Relaxed structures from a DFT study of CCHCHCHCCHC adsorbed on Ir(111)

They can include metastable forms and reference structures, such as a clean host or a free molecule. Learned potentials proposed many of the starting structures, and made any amorphous part.

A slab (C7H4Ir96), relaxed in rev-vdW-DF2 with the first 64 atoms held:
107
Lattice="10.9144 0 0 -5.4572 9.4522 0 0 0 30" pbc="T T F"
Ir 1.364 0.788 6
Ir 4.093 0.788 6
Ir 6.822 0.788 6
Ir 9.55 0.788 6
Ir 0 3.151 6
Ir 2.729 3.151 6
Ir 5.457 3.151 6
Ir 8.186 3.151 6
Ir -1.364 5.514 6
Ir 1.364 5.514 6
Ir 4.093 5.514 6
Ir 6.822 5.514 6
Ir -2.729 7.877 6
Ir 0 7.877 6
Ir 2.729 7.877 6
Ir 5.457 7.877 6
Ir 0 0 8.228
Ir 2.729 0 8.228
Ir 5.457 0 8.228
Ir 8.186 0 8.228
Ir -1.364 2.363 8.228
Ir 1.364 2.363 8.228
Ir 4.093 2.363 8.228
Ir 6.822 2.363 8.228
Ir -2.729 4.726 8.228
Ir 0 4.726 8.228
Ir 2.729 4.726 8.228
Ir 5.457 4.726 8.228
Ir -4.093 7.089 8.228
Ir -1.364 7.089 8.228
Ir 1.364 7.089 8.228
Ir 4.093 7.089 8.228
Ir 0 1.575 10.456
Ir 2.729 1.575 10.456
Ir 5.457 1.575 10.456
Ir 8.186 1.575 10.456
Ir -1.364 3.938 10.456
Ir 1.364 3.938 10.456
Ir 4.093 3.938 10.456
Ir 6.822 3.938 10.456
Ir -2.729 6.301 10.456
Ir 0 6.301 10.456
Ir 2.729 6.301 10.456
Ir 5.457 6.301 10.456
Ir -4.093 8.665 10.456
Ir -1.364 8.665 10.456
Ir 1.364 8.665 10.456
Ir 4.093 8.665 10.456
Ir 1.364 0.788 12.684
Ir 4.093 0.788 12.684
Ir 6.822 0.788 12.684
Ir 9.55 0.788 12.684
Ir 0 3.151 12.684
Ir 2.729 3.151 12.684
Ir 5.457 3.151 12.684
Ir 8.186 3.151 12.684
Ir -1.364 5.514 12.684
Ir 1.364 5.514 12.684
Ir 4.093 5.514 12.684
Ir 6.822 5.514 12.684
Ir -2.729 7.877 12.684
Ir 0 7.877 12.684
Ir 2.729 7.877 12.684
Ir 5.457 7.877 12.684
Ir 0.011 0.013 14.898
Ir 2.732 0.014 14.901
Ir -1.353 2.376 14.896
Ir 1.369 2.386 14.91
Ir 4.085 2.368 14.899
Ir 6.827 2.351 14.894
Ir -2.715 4.723 14.889
Ir 0.032 4.719 14.926
Ir 2.729 4.716 14.923
Ir 5.461 4.72 14.887
Ir -4.092 7.091 14.887
Ir -1.357 7.098 14.886
Ir 1.364 7.081 14.875
Ir 4.09 7.084 14.912
Ir 0.006 9.44 14.897
Ir 2.73 9.434 14.908
Ir 2.786 1.544 17.149
Ir 5.482 1.559 17.087
Ir 8.196 1.555 17.082
Ir -1.4 3.946 17.082
Ir 4.179 3.922 17.075
Ir 6.841 3.928 17.078
Ir -2.724 6.288 17.077
Ir -0.079 6.268 17.115
Ir 2.825 6.275 17.109
Ir 5.494 6.285 17.075
Ir -4.083 8.613 17.067
Ir -1.394 8.68 17.071
Ir 4.141 8.682 17.076
Ir -0.031 1.549 17.153
Ir 1.373 8.703 17.192
Ir 1.377 3.975 17.477
C 1.295 7.055 18.314
C 1.349 2.204 18.456
C 2.081 6.261 19.209
C 1.811 4.827 19.285
C 1.563 1.873 19.815
H 2.7 6.738 19.979
H 1.457 0.822 20.097
C 2.03 4.191 20.497
C 1.9 2.816 20.766
H 2.307 4.834 21.34
H 2.074 2.477 21.789

A slab (C7H4Ir96), relaxed in rev-vdW-DF2 with the first 64 atoms held:
107
Lattice="10.9144 0 0 -5.4572 9.4522 0 0 0 30" pbc="T T F"
Ir 1.364 0.788 6
Ir 4.093 0.788 6
Ir 6.822 0.788 6
Ir 9.55 0.788 6
Ir 0 3.151 6
Ir 2.729 3.151 6
Ir 5.457 3.151 6
Ir 8.186 3.151 6
Ir -1.364 5.514 6
Ir 1.364 5.514 6
Ir 4.093 5.514 6
Ir 6.822 5.514 6
Ir -2.729 7.877 6
Ir 0 7.877 6
Ir 2.729 7.877 6
Ir 5.457 7.877 6
Ir 0 0 8.228
Ir 2.729 0 8.228
Ir 5.457 0 8.228
Ir 8.186 0 8.228
Ir -1.364 2.363 8.228
Ir 1.364 2.363 8.228
Ir 4.093 2.363 8.228
Ir 6.822 2.363 8.228
Ir -2.729 4.726 8.228
Ir 0 4.726 8.228
Ir 2.729 4.726 8.228
Ir 5.457 4.726 8.228
Ir -4.093 7.089 8.228
Ir -1.364 7.089 8.228
Ir 1.364 7.089 8.228
Ir 4.093 7.089 8.228
Ir 0 1.575 10.456
Ir 2.729 1.575 10.456
Ir 5.457 1.575 10.456
Ir 8.186 1.575 10.456
Ir -1.364 3.938 10.456
Ir 1.364 3.938 10.456
Ir 4.093 3.938 10.456
Ir 6.822 3.938 10.456
Ir -2.729 6.301 10.456
Ir 0 6.301 10.456
Ir 2.729 6.301 10.456
Ir 5.457 6.301 10.456
Ir -4.093 8.665 10.456
Ir -1.364 8.665 10.456
Ir 1.364 8.665 10.456
Ir 4.093 8.665 10.456
Ir 1.364 0.788 12.684
Ir 4.093 0.788 12.684
Ir 6.822 0.788 12.684
Ir 9.55 0.788 12.684
Ir 0 3.151 12.684
Ir 2.729 3.151 12.684
Ir 5.457 3.151 12.684
Ir 8.186 3.151 12.684
Ir -1.364 5.514 12.684
Ir 1.364 5.514 12.684
Ir 4.093 5.514 12.684
Ir 6.822 5.514 12.684
Ir -2.729 7.877 12.684
Ir 0 7.877 12.684
Ir 2.729 7.877 12.684
Ir 5.457 7.877 12.684
Ir 5.459 0.005 14.905
Ir -1.366 2.366 14.876
Ir 1.364 2.37 14.884
Ir 4.099 2.384 14.926
Ir 6.834 2.365 14.897
Ir -0.009 4.73 14.898
Ir 2.739 4.725 14.913
Ir 5.464 4.717 14.907
Ir 8.172 4.718 14.929
Ir -1.372 7.084 14.891
Ir 1.364 7.101 14.899
Ir 4.091 7.076 14.91
Ir 6.816 7.068 14.905
Ir -2.722 9.45 14.891
Ir 5.456 9.443 14.887
Ir 2.722 9.451 14.896
Ir 8.267 1.532 17.145
Ir -0.004 1.567 17.072
Ir 2.681 1.559 17.065
Ir 5.363 1.553 17.143
Ir -1.314 3.885 17.078
Ir 1.343 3.933 17.075
Ir -0.015 6.313 17.072
Ir 2.684 6.324 17.071
Ir -1.416 8.623 17.069
Ir 4.143 8.643 17.073
Ir -4.09 8.698 17.069
Ir 4.015 3.942 17.194
Ir -2.676 6.284 17.197
Ir 5.407 6.335 17.154
Ir 1.376 8.614 17.224
Ir 6.885 3.855 17.319
C 6.942 0.779 18.411
C 6.906 5.519 18.433
C 5.843 2.924 18.834
C 6.029 1.54 19.218
C 4.683 3.674 19.32
C 5.832 5.949 19.275
C 4.713 5.078 19.529
H 5.902 6.877 19.849
H 3.913 3.122 19.873
H 5.409 1.079 19.995
H 3.851 5.522 20.034

A slab (C7H4Ir96), relaxed in rev-vdW-DF2 with the first 64 atoms held:
107
Lattice="10.9144 0 0 -5.4572 9.4522 0 0 0 30" pbc="T T F"
Ir 1.364 0.788 6
Ir 4.093 0.788 6
Ir 6.822 0.788 6
Ir 9.55 0.788 6
Ir 0 3.151 6
Ir 2.729 3.151 6
Ir 5.457 3.151 6
Ir 8.186 3.151 6
Ir -1.364 5.514 6
Ir 1.364 5.514 6
Ir 4.093 5.514 6
Ir 6.822 5.514 6
Ir -2.729 7.877 6
Ir 0 7.877 6
Ir 2.729 7.877 6
Ir 5.457 7.877 6
Ir 0 0 8.228
Ir 2.729 0 8.228
Ir 5.457 0 8.228
Ir 8.186 0 8.228
Ir -1.364 2.363 8.228
Ir 1.364 2.363 8.228
Ir 4.093 2.363 8.228
Ir 6.822 2.363 8.228
Ir -2.729 4.726 8.228
Ir 0 4.726 8.228
Ir 2.729 4.726 8.228
Ir 5.457 4.726 8.228
Ir -4.093 7.089 8.228
Ir -1.364 7.089 8.228
Ir 1.364 7.089 8.228
Ir 4.093 7.089 8.228
Ir 0 1.575 10.456
Ir 2.729 1.575 10.456
Ir 5.457 1.575 10.456
Ir 8.186 1.575 10.456
Ir -1.364 3.938 10.456
Ir 1.364 3.938 10.456
Ir 4.093 3.938 10.456
Ir 6.822 3.938 10.456
Ir -2.729 6.301 10.456
Ir 0 6.301 10.456
Ir 2.729 6.301 10.456
Ir 5.457 6.301 10.456
Ir -4.093 8.665 10.456
Ir -1.364 8.665 10.456
Ir 1.364 8.665 10.456
Ir 4.093 8.665 10.456
Ir 1.364 0.788 12.684
Ir 4.093 0.788 12.684
Ir 6.822 0.788 12.684
Ir 9.55 0.788 12.684
Ir 0 3.151 12.684
Ir 2.729 3.151 12.684
Ir 5.457 3.151 12.684
Ir 8.186 3.151 12.684
Ir -1.364 5.514 12.684
Ir 1.364 5.514 12.684
Ir 4.093 5.514 12.684
Ir 6.822 5.514 12.684
Ir -2.729 7.877 12.684
Ir 0 7.877 12.684
Ir 2.729 7.877 12.684
Ir 5.457 7.877 12.684
Ir 2.727 0.041 14.941
Ir 5.459 0.015 14.922
Ir 8.185 0.004 14.898
Ir 1.377 2.369 14.916
Ir 4.09 2.368 14.906
Ir 6.825 2.361 14.87
Ir 9.545 2.359 14.896
Ir -2.722 4.717 14.879
Ir 0.014 4.717 14.9
Ir 2.747 4.718 14.884
Ir 5.445 4.703 14.932
Ir -1.36 7.099 14.885
Ir 1.379 7.079 14.899
Ir 4.092 7.07 14.911
Ir 6.82 7.088 14.886
Ir 5.457 9.448 14.886
Ir -0.036 1.529 17.072
Ir 5.472 1.476 17.142
Ir 1.3 3.919 17.094
Ir -1.335 3.956 17.06
Ir 6.879 4.034 17.12
Ir -2.712 6.301 17.075
Ir -0.03 6.322 17.068
Ir 5.509 6.326 17.081
Ir -4.101 8.639 17.076
Ir -1.363 8.628 17.075
Ir 1.386 8.604 17.076
Ir 4.091 8.64 17.089
Ir 8.258 1.534 17.197
Ir 2.737 6.311 17.2
Ir 2.645 1.498 17.309
Ir 4.202 3.914 17.289
C 6.961 2.495 18.362
C 2.746 4.716 18.398
C 4.575 2.584 18.833
C 5.878 2.101 19.217
C 1.848 3.938 19.198
C 3.39 1.887 19.327
C 2.114 2.511 19.405
H 1.09 4.409 19.83
H 3.537 0.966 19.903
H 1.325 1.952 19.916
H 5.997 1.346 20.002
